Relaxed crystal structures

BeTe (F-43m), relaxed in r2SCAN:
{"group": "F-43m", "cell": {"a": 5.658}, "sites": [["Be", "4a", 0, 0, 0], ["Te", "4c", 0.25, 0.25, 0.25]]}

BeTe (P63mc), relaxed in r2SCAN:
{"group": "P6_3mc", "cell": {"a": 3.987, "c": 6.582}, "sites": [["Be", "2b", "1/3", "2/3", 0], ["Te", "2b", "1/3", "2/3", 0.3736]]}

ZnBeTe2 (I-42d), relaxed in r2SCAN:
{"group": "I-42d", "cell": {"a": 5.898, "c": 11.695}, "sites": [["Zn", "4a", 0, 0, 0], ["Be", "4b", 0, 0, 0.5], ["Te", "8d", 0.2759, 0.25, 0.125]]}

BeTe (P63mc), relaxed in r2SCAN:
{"group": "P6_3mc", "cell": {"a": 3.993, "c": 13.11}, "sites": [["Be", "2a", 0, 0, 0], ["Be", "2b", "1/3", "2/3", 0.2492], ["Te", "2a", 0, 0, 0.1865], ["Te", "2b", "1/3", "2/3", 0.4371]]}

BeTe (F-43m), relaxed in HSEsol:
{"group": "F-43m", "cell": {"a": 5.598}, "sites": [["Be", "4a", 0, 0, 0], ["Te", "4c", 0.25, 0.25, 0.25]]}

BeTe (P63/mmc), relaxed in r2SCAN:
{"group": "P6_3/mmc", "cell": {"a": 3.862, "c": 6.011}, "sites": [["Be", "2a", 0, 0, 0], ["Te", "2c", "1/3", "2/3", 0.25]]}

BeTe (P63mc), relaxed in r2SCAN:
{"group": "P6_3mc", "cell": {"a": 3.996, "c": 19.64}, "sites": [["Be", "2a", 0, 0, 0], ["Be", "2b", "1/3", "2/3", 0.1674], ["Be", "2b", "1/3", "2/3", 0.8335], ["Te", "2a", 0, 0, 0.1255], ["Te", "2b", "1/3", "2/3", 0.2919], ["Te", "2b", "1/3", "2/3", 0.9582]]}
